Relaxed structures: amorphous SiO2/HfO2 with an oxide layer of 75% Te and 25% B

Each slab has the added oxide between SiO2 below and HfO2 above. Learned potentials melted, quenched and relaxed it. DFT then relaxed only its middle, for up to 12 steps.

A slab (B2Hf24O111Si24Te6), relaxed in r2SCAN:
167
Lattice="10.5 0 0 0 10.5 0 0 0 30" pbc="T T F"
O 3.919 6.022 5.448
O 6.755 5.609 5.457
O 9.316 6.219 5.465
O 10.026 8.776 5.464
O 8.464 3.611 5.632
O 1.366 6.71 5.63
O 8.96 0.891 5.846
Si 8.218 5.173 6.031
Si 10.4 7.28 6.032
O 2.693 2.35 6.144
Si 5.292 5.45 6.131
O 5.055 3.831 6.198
O 0.951 0.298 6.312
Si 9.948 10.167 6.314
Si 2.692 6.386 6.482
Si 8.991 2.382 6.551
O 4.995 1.237 6.839
Si 4.161 2.634 6.816
O 0.071 2.704 6.823
Si 1.38 1.749 6.91
O 3.12 7.67 7.376
O 5.299 9.043 7.45
O 5.401 6.365 7.498
O 2.547 5.173 7.575
O 8.339 5.241 7.65
O 10.437 7.407 7.662
O 9.418 9.768 7.812
O 8.08 2.36 7.905
Si 5.199 0.071 7.965
Si 4.609 7.704 8.033
O 3.86 3.095 8.338
O 1.715 1.569 8.473
O 6.625 0.3 8.672
Si 9.597 8.398 8.662
O 3.906 0.121 8.943
Si 3.162 4.442 8.903
O 8.208 7.57 8.931
Si 8.342 5.941 9.091
Si 7.409 1.57 9.208
Si 2.825 1.172 9.604
O 4.774 7.853 9.586
O 4.324 5.221 9.688
O 1.778 4.19 9.758
O 9.781 5.532 9.785
O 6.283 2.511 9.888
O 7.065 5.378 9.926
O 10.341 8.809 10.049
O 8.166 0.846 10.535
Si 0.729 5.216 10.518
O 3.661 2.255 10.55
O 1.658 6.561 10.564
O 1.846 0.551 10.705
Si 5.627 5.319 10.664
Si 5.163 2.553 11.07
Si 4.926 8.089 11.168
O 6.062 9.283 11.283
O 5.511 6.629 11.606
O 3.389 8.416 11.576
O 5.415 4.042 11.654
Si 10.302 9.059 11.667
Si 2.206 7.323 11.897
O 0.361 4.722 12.002
O 8.677 8.893 11.977
Te 7.426 10.326 12.063
Si 1.494 0.91 12.249
O 5.361 1.417 12.212
O 0.836 8.062 12.411
O 0.136 10.495 12.364
O 1.101 2.39 12.706
O 2.862 6.276 12.91
O 2.832 0.46 13.048
Si 0.42 3.753 13.333
Si 4.323 0.949 13.483
O 5 7.864 13.691
O 5.172 10.135 13.902
O 9.473 3.502 13.971
Te 4.434 6.075 14.157
O 4.227 2.167 14.471
O 1.41 4.375 14.495
B 4.748 8.96 14.527
O 8.072 5.798 15.145
O 3.174 6.353 15.479
O 7.338 8.528 15.563
O 6.707 3.081 15.741
O 4.101 8.867 15.663
Hf 8.533 3.821 15.782
Te 1.022 5.861 15.796
O 5.53 6.387 15.997
Te 1.042 1.359 16.282
Hf 4.988 2.445 16.324
Te 7.349 6.914 16.47
O 5.633 0.453 16.568
O 2.844 0.659 16.735
O 9.586 2.342 16.669
O 10.227 4.816 16.708
O 3.829 3.999 16.858
O 0.164 10.438 17.044
Te 7.463 10.309 17.154
O 1.942 5.749 17.403
Hf 4.158 9.76 17.491
Hf 4.045 6.03 17.553
O 1.362 2.593 17.711
O 8.163 4.362 17.92
O 6.22 9.127 18.144
O 4.621 2.124 18.325
O 3.808 7.872 18.345
O 8.666 8.916 18.312
Hf 9.989 3.428 18.511
O 5.614 5.201 18.511
O 1.241 8.562 18.547
O 7.373 1.072 18.614
Hf 2.952 3.363 18.703
Hf 10.382 9.954 19.067
O 10.017 1.486 19.268
O 3.189 5.278 19.424
O 3.748 10.168 19.479
O 1.05 4.371 19.59
Hf 7.09 4.703 19.665
B 1.869 5.46 19.867
Hf 2.47 8.506 19.995
Hf 7.382 8.69 19.959
Hf 4.779 1.318 20.159
O 8.789 3.458 20.163
O 7.144 6.688 20.328
Hf 8.265 1.48 20.401
O 3.203 2.472 20.392
O 6.353 2.845 20.531
O 1.565 6.621 20.508
O 8.853 9.98 20.526
O 1.222 9.966 20.611
O 6.281 10.267 20.649
O 4.873 1.351 22.24
O 10.123 1.356 22.238
O 4.877 4.852 22.241
O 10.127 4.857 22.239
O 10.13 8.349 22.241
O 4.879 8.357 22.243
O 2.148 1.351 22.434
O 7.398 1.352 22.437
O 2.152 4.852 22.436
O 7.402 4.853 22.435
O 7.404 8.35 22.436
O 2.157 8.351 22.434
Hf 1.034 3.102 22.721
Hf 6.284 3.102 22.724
Hf 1.036 6.602 22.725
Hf 6.288 6.601 22.725
Hf 1.037 10.1 22.721
Hf 6.285 10.1 22.725
Hf 3.619 1.35 23.823
Hf 8.869 1.352 23.822
Hf 3.619 4.849 23.824
Hf 8.871 4.852 23.824
Hf 3.623 8.35 23.826
Hf 8.873 8.351 23.825
O 4.911 3.101 24.193
O 10.161 3.104 24.19
O 4.914 6.599 24.194
O 10.165 6.601 24.196
O 2.472 10.099 24.25
O 4.914 10.102 24.198
O 10.163 10.104 24.189
O 2.47 3.099 24.25
O 7.721 3.103 24.252
O 2.473 6.602 24.254
O 7.724 6.601 24.253
O 7.723 10.1 24.251

A slab (B2Hf24O111Si24Te6), relaxed in r2SCAN:
167
Lattice="10.5 0 0 0 10.5 0 0 0 30" pbc="T T F"
O 9.346 1.275 5.435
O 10.116 6.56 5.42
O 10.09 9.16 5.351
O 9.196 4.045 5.566
O 2.081 8.043 5.66
Si 0.441 7.893 5.932
O 7.469 5.895 6.101
Si 9.2 10.285 6.126
Si 9.087 5.543 6.211
O 7.614 9.796 6.223
O 4.703 9.292 6.25
O 5.853 1.203 6.417
Si 9.341 2.633 6.355
O 4.55 5.86 6.407
Si 3.198 8.731 6.732
Si 6.062 10.117 6.762
O 5.995 3.833 6.878
Si 6.083 5.442 6.874
O 8.076 2.392 7.335
O 0.166 2.857 7.257
O 2.293 9.936 7.326
Si 6.465 2.39 7.36
O 10.027 10.475 7.532
Si 3.392 6.002 7.608
O 0.282 7.858 7.573
O 1.754 5.787 7.675
O 9.614 5.577 7.788
O 3.493 7.612 7.885
Si 1.002 10.329 8.226
O 6.267 6.156 8.317
Si 0.398 6.431 8.384
O 6.15 9.936 8.378
O 3.85 4.76 8.578
O 1.461 1.271 8.807
Si 0.568 2.601 8.799
O 6.029 2.026 8.877
O 1.4 3.832 9.342
Si 6.286 0.575 9.568
O 1.091 9.387 9.564
O 9.789 2.317 9.779
Si 2.912 4.163 9.785
Si 6.637 6.151 9.891
O 0.428 6.76 9.922
O 6.906 4.578 10.197
O 7.715 0.717 10.348
O 3.577 2.817 10.339
O 7.916 7.088 10.271
O 4.986 0.449 10.544
Si 0.787 8.221 10.607
O 2.665 5.343 10.82
O 5.446 6.597 10.94
Si 8.878 1.717 10.985
Si 4.415 1.801 11.268
O 9.917 8.615 11.348
Si 6.807 3.772 11.588
Si 8.627 7.681 11.631
O 2.05 7.811 11.559
O 5.718 2.609 11.747
O 8.227 3.022 11.761
O 9.755 0.924 12.079
Si 2.325 6.268 12.09
O 7.58 8.638 12.388
O 3.528 1.398 12.545
Si 5.281 6.184 12.525
O 9.167 6.415 12.482
O 6.26 4.857 12.706
O 0.993 5.821 12.878
O 3.71 6.041 12.914
B 10.147 5.767 13.202
Te 3.333 10.128 13.353
O 5.472 9.92 13.511
O 1.301 0.01 13.555
Si 10.353 0.733 13.598
O 5.796 7.253 13.589
Si 6.501 8.703 13.606
O 9.758 5.053 14.272
O 7.524 2.075 14.428
O 10.267 2.133 14.385
O 9.429 10.154 14.469
O 2.743 8.131 14.558
Te 5.938 2.947 14.945
O 3.506 0.415 15.04
O 7.326 8.698 15.04
Hf 9.019 3.475 15.137
O 7.05 4.225 15.723
Te 1.419 8.476 15.748
Te 8.137 10.166 15.9
O 5.595 1.926 16.49
O 1.315 6.627 16.547
Hf 4.167 0.524 16.902
O 9.521 3.421 16.998
O 9.22 9.207 17.083
O 2.542 9.262 17.079
O 5.765 9.772 17.274
O 3.117 2.085 17.733
B 0.851 6.513 17.811
O 0.637 5.339 18.524
O 0.687 7.654 18.604
Te 6.012 4.014 18.791
O 7.877 5.208 18.813
O 7.529 2.716 18.899
Hf 9.438 3.733 18.908
O 3.981 4.984 18.871
O 4.145 7.798 18.926
O 3.958 10.333 18.909
O 7.633 7.964 18.995
O 0.699 10.222 18.992
O 7.824 0.032 19.116
Hf 2.651 3.372 19.115
Hf 5.857 8.932 19.089
O 0.721 2.768 19.169
Hf 2.404 8.947 19.179
Hf 9.39 9.052 19.196
O 4.934 2.567 19.659
Te 7.562 1.371 20.407
Hf 4.075 6.321 20.382
Hf 7.721 6.414 20.398
Hf 4.131 0.934 20.54
Hf 0.666 1.069 20.455
O 9.32 2.107 20.453
Hf 0.667 6.208 20.505
O 6.078 4.738 20.626
O 5.884 7.274 20.649
O 2.325 7.423 20.601
O 9.531 7.446 20.559
O 2.511 2.104 20.695
O 9.56 4.853 20.831
O 5.769 10.093 20.838
O 2.359 4.858 20.872
O 2.461 10.095 20.923
O 9.592 10.102 20.953
O 0.706 5.958 22.549
O 0.711 0.711 22.552
O 4.222 0.705 22.556
O 7.722 0.71 22.554
O 4.221 5.955 22.551
O 7.71 5.961 22.552
O 0.711 3.434 22.742
O 4.214 3.429 22.74
O 7.712 3.434 22.744
O 0.717 8.685 22.738
O 4.219 8.682 22.744
O 7.718 8.683 22.749
Hf 2.463 4.548 23.03
Hf 5.963 4.552 23.035
Hf 9.46 4.553 23.033
Hf 2.467 9.801 23.035
Hf 5.97 9.8 23.038
Hf 9.467 9.805 23.036
Hf 0.712 1.968 24.134
Hf 4.215 1.967 24.135
Hf 7.714 1.967 24.135
Hf 0.713 7.218 24.129
Hf 4.216 7.215 24.132
Hf 7.716 7.215 24.136
O 2.464 0.676 24.503
O 5.971 0.677 24.507
O 9.467 0.677 24.509
O 2.464 5.925 24.494
O 5.965 5.925 24.508
O 9.461 5.926 24.504
O 2.463 3.117 24.56
O 5.96 3.118 24.564
O 9.462 3.119 24.562
O 2.464 8.365 24.56
O 5.964 8.367 24.566
O 9.47 8.368 24.562

A slab (B2Hf24O111Si24Te6), relaxed in r2SCAN:
167
Lattice="10.5 0 0 0 10.5 0 0 0 30" pbc="T T F"
O 8.869 8.301 5.394
O 10.175 5.834 5.515
O 6.502 7.397 5.641
O 6.655 10.052 5.644
O 0.759 0.532 5.651
O 0.396 3.266 5.697
O 6.299 2.237 5.78
O 8.28 4 5.795
O 0.887 8.255 5.955
Si 7.415 8.677 6.038
Si 10.03 7.358 6.082
Si 9.808 4.388 6.189
O 5.803 4.938 6.193
Si 6.811 3.659 6.387
Si 0.844 1.93 6.502
Si 6.358 0.833 6.625
Si 0.954 9.727 6.637
Si 6.037 6.415 6.836
O 2.39 1.992 7.065
O 4.859 0.7 7.341
O 2.43 9.941 7.305
O 7.738 0.859 7.524
O 4.779 7.23 7.478
O 9.678 7.114 7.645
O 10.222 1.77 7.701
O 7.6 8.695 7.68
O 10.159 9.803 7.659
Si 3.263 0.778 7.775
O 9.866 4.404 7.804
O 6.827 3.411 7.983
O 7.197 6.24 7.995
Si 9.21 0.554 8.171
Si 8.287 7.394 8.413
O 2.878 5.903 8.545
O 4.265 3.652 8.802
Si 3.914 7.117 8.821
O 1.57 3.824 9.143
Si 5.816 3.373 9.214
Si 10.465 4.035 9.236
Si 2.995 4.507 9.348
O 3.134 0.944 9.395
O 3.03 8.346 9.389
O 8.936 0.304 9.748
O 5.951 1.919 9.902
O 8.61 7.596 9.971
O 10.032 2.72 10.088
O 4.891 6.724 10.064
O 9.93 5.213 10.217
O 6.319 4.465 10.27
O 0.723 8.051 10.676
O 3.281 4.822 10.928
Si 2.301 8.369 10.858
Si 2.895 0.852 11.008
Si 9.687 7.879 11.178
Si 8.677 0.217 11.353
Si 4.17 6.12 11.402
O 2.422 9.867 11.42
Si 5.88 1.573 11.48
O 1.72 1.909 11.476
Si 0.162 2.416 11.564
O 7.107 0.526 11.75
O 4.346 1.075 11.761
Si 9.53 5.095 11.802
O 3.091 7.283 11.83
Si 6.449 4.448 11.881
O 9.108 9.236 11.86
O 9.664 1.266 12.127
O 7.995 4.755 12.175
O 9.734 6.648 12.261
O 6.092 2.931 12.366
O 10.482 3.859 12.367
O 5.336 5.554 12.398
O 2.386 0.55 14.265
O 8.297 5.625 14.888
O 4.313 8.922 14.856
Te 4.065 0.393 15.044
Te 2.714 3.763 15.03
O 6.037 7.375 15.005
O 8.29 3.274 15.129
O 4.059 2.544 15.428
O 1.252 2.683 15.48
B 8.82 4.479 15.542
B 5.475 8.566 15.502
O 0.589 9.344 15.597
Hf 1.122 0.75 16.041
Te 7.301 6.591 16.215
O 9.611 1.158 16.342
Te 7.903 1.861 16.393
Te 0.847 7.643 16.354
O 6.059 9.312 16.489
O 3.02 0.052 16.628
O 9.672 4.618 16.553
O 2.742 4.789 16.562
O 6.277 5.069 16.603
O 9.641 7.551 16.988
O 7.912 3.013 17.944
O 1.472 8.351 18.036
O 1.206 0.645 18.199
O 7.815 0.503 18.261
O 1.022 3.31 18.374
O 4.468 3.295 18.372
O 0.988 5.816 18.406
O 4.396 8.517 18.391
O 4.577 0.555 18.548
O 4.446 5.809 18.522
Hf 2.753 4.478 18.624
Hf 9.856 4.53 18.569
Hf 6.067 4.565 18.606
O 7.974 5.603 18.577
O 7.889 8.55 18.564
Hf 6.082 9.629 18.631
Te 9.486 9.616 18.578
Hf 2.867 9.839 18.687
Hf 1.014 1.911 19.836
Hf 7.92 1.829 19.902
Hf 4.515 1.957 19.945
Hf 1.072 7.1 19.948
O 9.635 2.96 19.972
Hf 7.944 7.012 19.991
Hf 4.413 7.173 19.97
O 9.852 8.273 19.959
O 6.321 3.037 20.056
O 9.635 0.375 20.192
O 2.728 3.011 20.153
O 6.169 8.217 20.157
O 2.674 8.337 20.22
O 2.686 0.506 20.364
O 6.307 0.453 20.386
O 2.685 5.731 20.38
O 6.216 5.722 20.391
O 9.773 5.758 20.383
O 0.967 1.605 22.037
O 4.471 1.6 22.036
O 7.976 1.604 22.041
O 0.971 6.856 22.049
O 4.473 6.851 22.046
O 7.979 6.853 22.045
O 0.974 4.328 22.245
O 4.471 4.324 22.235
O 7.976 4.327 22.24
O 0.975 9.575 22.237
O 4.476 9.573 22.231
O 7.979 9.576 22.234
Hf 2.725 0.19 22.516
Hf 6.227 0.191 22.52
Hf 9.726 0.195 22.523
Hf 2.724 5.442 22.532
Hf 6.223 5.441 22.526
Hf 9.725 5.444 22.533
Hf 0.973 2.853 23.627
Hf 4.471 2.853 23.622
Hf 7.973 2.855 23.627
Hf 0.976 8.109 23.632
Hf 4.477 8.107 23.626
Hf 7.978 8.107 23.627
O 2.721 1.56 23.988
O 6.223 1.56 23.993
O 9.723 1.562 23.997
O 6.22 4.002 24.049
O 2.725 6.814 24.003
O 6.228 6.811 23.997
O 9.725 6.814 24.007
O 2.728 9.256 24.05
O 6.227 9.253 24.048
O 2.725 4.001 24.059
O 9.723 4.004 24.059
O 9.727 9.258 24.055

A slab (B2Hf24O111Si24Te6), relaxed in r2SCAN:
167
Lattice="10.5 0 0 0 10.5 0 0 0 30" pbc="T T F"
O 4.819 0.511 5.423
O 2.461 5.691 5.587
O 5.513 8.206 5.575
O 7.657 6.452 5.728
O 1.726 8.403 5.69
O 7.354 10.024 5.691
O 10.147 10.12 5.663
O 2.208 0.648 5.751
O 3.628 3.132 5.777
O 5.112 5.533 5.764
O 10.402 6.494 5.957
Si 5.764 9.775 6.018
Si 3.611 1.467 6.1
Si 3.704 4.766 6.189
Si 6.106 6.777 6.167
Si 1.471 6.856 6.224
Si 1.202 9.896 6.17
Si 8.765 9.824 6.508
Si 8.962 6.721 6.699
O 8.879 8.307 7.104
O 5.441 9.821 7.625
O 8.666 0.412 7.697
O 3.866 1.414 7.7
O 8.414 3.063 7.845
O 3.632 4.993 7.81
O 1.766 6.825 7.833
O 6.324 6.992 7.772
O 1.096 9.805 7.774
O 8.94 5.704 7.978
Si 5.03 0.634 8.517
Si 7.987 1.631 8.494
O 6.371 1.542 8.567
Si 3.048 6.274 8.655
Si 8.961 4.293 8.775
O 4.09 7.516 8.853
O 0.04 3.918 9.136
O 1.162 1.447 9.213
Si 5.622 6.792 9.227
Si 0.97 10.335 9.271
O 5.281 5.247 9.755
O 10.016 9.996 9.87
O 4.344 0.465 9.952
O 8.519 1.755 10.018
Si 0.848 2.808 10.013
O 8.154 4.535 10.145
O 2.449 5.978 10.119
O 2.123 9.584 10.141
O 6.724 7.244 10.348
O 2.216 3.456 10.539
O 7.217 9.89 10.521
Si 8.829 9.839 10.945
Si 3.39 10.142 10.982
O 5.46 2.739 11.081
Si 5.227 4.37 11.155
Si 2.452 4.866 11.275
O 0.09 2.451 11.393
O 9.032 8.312 11.419
Si 9.071 1.971 11.541
O 4.544 9.082 11.489
Si 7.69 7.437 11.691
Si 6.077 9.663 11.713
Si 7.919 4.635 11.752
O 3.892 4.748 11.952
O 8.985 0.465 12.13
O 6.384 4.918 12.104
O 2.708 0.378 12.245
O 8.455 6.091 12.246
O 5.86 0.649 12.313
B 5.6 2.005 12.259
O 8.295 3.16 12.313
O 1.424 5.357 12.434
O 6.745 8.441 12.604
Te 1.368 7.188 13.059
O 5.505 2.638 13.45
Si 2.407 0.833 13.817
O 3.267 2.174 13.996
O 3.065 7.323 13.996
O 0.874 1.081 14.228
B 4.538 2.469 14.427
O 0.28 6.855 14.446
O 9.647 3.75 14.669
O 2.992 10.089 14.747
Te 4.258 8.643 14.932
O 8.855 9.13 15.039
O 4.854 2.596 15.707
Te 0.093 9.061 15.729
Hf 10.371 2.097 15.756
O 7.095 4.109 15.939
Te 8.809 4.853 15.927
O 8.421 1.61 16
O 6.132 0.101 16.173
O 1.427 3.14 16.327
O 6.443 7.875 16.297
Hf 6.644 2.176 16.534
O 3.78 8.12 16.606
O 0.039 0.201 16.85
Te 7.467 9.39 16.777
Te 2.617 4.529 16.942
O 10.252 7.817 17.057
O 9.483 3.743 17.302
O 4.126 5.637 17.971
O 1.319 5.382 18.117
Hf 5.215 7.366 18.131
O 3.346 3.251 18.151
O 6.361 2.59 18.493
O 6.616 8.973 18.588
O 1.526 9.224 18.681
O 0.802 2.126 18.819
O 6.446 5.798 18.831
Hf 0.119 0.22 19.041
Hf 0.424 7.441 19.034
Hf 5.038 4.149 19.117
Hf 0.036 4.009 19.189
O 9.556 5.978 19.429
O 8.691 0.766 19.457
O 4.173 8.089 19.566
O 9.536 8.864 19.57
O 3.574 0.574 19.978
O 8.845 3.648 20.145
Hf 2.551 2.249 20.256
Hf 7.473 2.154 20.277
Hf 7.786 5.605 20.337
Hf 2.789 9.288 20.307
Hf 7.696 9.311 20.297
O 3.971 3.577 20.575
O 6.479 4.003 20.745
O 1.365 7.61 20.724
O 1.129 0.394 20.77
O 6.558 0.423 20.827
O 1.175 3.822 20.755
O 7.03 7.464 20.789
O 2.507 2.191 22.414
O 7.76 2.191 22.432
O 2.503 5.689 22.413
O 7.755 5.695 22.431
O 2.509 9.204 22.415
O 7.764 9.201 22.432
O 5.234 2.193 22.624
O 10.478 2.191 22.618
O 5.229 5.695 22.617
O 10.475 5.69 22.614
O 5.235 9.196 22.623
O 10.481 9.193 22.619
Hf 1.095 0.443 22.9
Hf 6.349 0.444 22.917
Hf 1.091 3.941 22.897
Hf 6.345 3.944 22.914
Hf 1.09 7.442 22.896
Hf 6.345 7.444 22.915
Hf 3.754 2.192 24.004
Hf 9.012 2.189 24.014
Hf 3.753 5.692 24.002
Hf 9.009 5.689 24.013
Hf 3.757 9.196 24.003
Hf 9.014 9.191 24.015
O 2.464 0.448 24.375
O 4.904 0.443 24.436
O 7.718 0.443 24.393
O 10.161 0.44 24.435
O 2.46 3.944 24.371
O 4.9 3.946 24.432
O 7.714 3.942 24.388
O 10.157 3.94 24.432
O 2.461 7.445 24.365
O 4.9 7.443 24.433
O 7.715 7.444 24.388
O 10.157 7.437 24.43

A slab (B2Hf24O111Si24Te6), relaxed in r2SCAN:
167
Lattice="10.5 0 0 0 10.5 0 0 0 30" pbc="T T F"
O 3.032 5.545 5.491
O 1.016 7.548 5.526
O 3.666 2.724 5.568
O 10.329 9.98 5.717
O 8.821 7.913 5.793
O 6.169 8.656 5.916
O 4.324 0.111 5.953
O 1.853 0.997 6.099
O 9.912 2.078 6.213
O 6.963 6.157 6.156
Si 2.386 6.914 6.173
O 3.54 8.05 6.154
Si 10.304 8.427 6.195
Si 3.625 4.202 6.258
Si 3.38 1.358 6.42
Si 0.332 0.782 6.535
Si 7.364 7.682 6.46
Si 4.714 9.126 6.497
O 7.902 3.769 6.645
O 5.187 4.408 6.625
O 10.488 4.592 6.936
Si 6.7 4.818 7.002
Si 9.413 3.357 7.08
O 2.556 3.998 7.481
O 1.871 6.428 7.657
O 10.494 8.426 7.825
Si 1.29 4.928 7.893
O 3.558 1.579 8.027
O 0.295 0.471 8.138
O 7.48 7.823 8.059
O 4.841 9.188 8.099
O 9.469 2.91 8.641
O 6.757 5.049 8.614
Si 10.331 9.633 8.914
O 4.723 3.605 9.241
O 8.791 9.754 9.328
Si 4.217 2.03 9.401
O 0.805 4.668 9.416
Si 7.78 8.5 9.492
O 5.316 0.847 9.65
Si 5.098 9.73 9.633
Si 6.181 4.13 9.809
Si 10.306 3.457 9.891
O 6.446 9.055 10.14
O 0.866 9.428 10.121
O 0.662 2.158 10.234
O 7.119 2.808 10.153
O 3.215 1.833 10.646
O 8.418 7.518 10.593
O 4.068 9.298 10.821
O 9.486 3.924 11.2
O 6.103 5.014 11.16
Si 1.777 1.967 11.345
B 7.135 2.206 11.39
Si 0.906 9.576 11.729
O 7.951 1.188 11.828
O 1.288 0.624 12.141
O 9.941 6.298 12.136
Si 9.076 7.657 12.071
O 10 8.972 12.231
O 1.858 3.233 12.311
O 2.113 8.732 12.35
O 6.283 2.725 12.352
Si 3.706 9.056 12.395
Si 9.407 4.827 12.545
Si 6.306 4.349 12.651
O 7.887 4.684 13.118
O 4.325 7.768 13.177
Te 1.885 4.956 13.271
O 8.07 7.528 13.326
O 4.048 10.386 13.315
O 6.988 9.571 13.355
O 5.114 4.645 13.62
O 0.045 4.468 13.682
Te 7.621 0.812 13.772
B 7.513 8.507 14.109
O 9.31 0.178 14.225
Te 3.138 1.324 14.28
O 2.191 6.948 14.547
O 2.656 4.062 14.673
Si 3.776 7.41 14.706
O 9.065 2.526 14.986
O 1.811 0.352 15.172
O 6.492 3.275 15.341
O 7.434 8.443 15.444
O 4.479 6.212 15.507
Hf 4.562 4.288 15.629
O 4.078 8.694 15.636
Hf 10.448 1.078 15.737
O 4.219 1.995 15.676
O 10.057 7.72 15.682
Te 8.155 3.747 16.06
O 0.85 5.388 16.235
O 6.142 0.229 16.426
O 0.841 2.718 16.428
Te 1.148 7.265 16.53
Hf 5.649 8.855 16.852
Si 1.421 4.076 17.038
O 6.508 6.969 17.158
Hf 8.516 7.536 17.173
O 9.784 0.255 17.293
O 3.027 4.13 17.251
Hf 5.834 1.92 17.42
O 7.888 2.547 17.453
O 5.542 4.098 17.505
O 0.034 7.147 18.116
O 7.862 9.005 18.281
O 0.742 4.274 18.516
O 4.676 9.127 18.563
O 4.244 2.006 18.832
O 8.268 6.358 18.822
Hf 8.573 0.497 18.939
Hf 6.353 5.712 18.874
O 4.314 6.097 18.867
O 6.588 1.009 19.003
Hf 3.987 4.096 19.254
O 9.534 2.088 19.589
Hf 4.705 0.318 20.011
Te 0.611 2.959 20.066
Hf 0.563 6.261 20.053
O 2.275 7.167 20.085
O 5.765 4.265 20.19
Hf 4.12 7.795 20.179
O 6.154 7.133 20.255
Hf 7.98 8.099 20.303
O 9.123 9.844 20.392
O 2.47 4.329 20.501
O 3.146 9.694 20.5
O 10.023 4.434 20.57
O 6.132 9.609 20.647
O 9.709 7.363 20.785
O 0.875 0.672 22.189
O 4.382 0.674 22.183
O 7.885 0.668 22.192
O 0.871 5.919 22.189
O 4.38 5.919 22.185
O 7.877 5.918 22.189
O 0.875 3.395 22.377
O 4.378 3.397 22.378
O 7.876 3.39 22.378
O 0.879 8.647 22.38
O 4.383 8.649 22.368
O 7.885 8.644 22.38
Hf 2.626 4.515 22.67
Hf 6.129 4.515 22.672
Hf 9.624 4.514 22.67
Hf 2.632 9.766 22.666
Hf 6.136 9.767 22.667
Hf 9.632 9.767 22.678
Hf 0.877 1.93 23.769
Hf 4.379 1.932 23.767
Hf 7.878 1.93 23.773
Hf 0.876 7.181 23.769
Hf 4.379 7.184 23.762
Hf 7.878 7.179 23.77
O 2.634 0.642 24.134
O 6.13 0.643 24.136
O 9.633 0.641 24.149
O 2.627 5.894 24.135
O 6.129 5.893 24.141
O 9.626 5.89 24.141
O 2.627 3.083 24.197
O 6.127 3.084 24.202
O 9.626 3.082 24.198
O 2.632 8.333 24.192
O 6.127 8.334 24.192
O 9.629 8.332 24.205
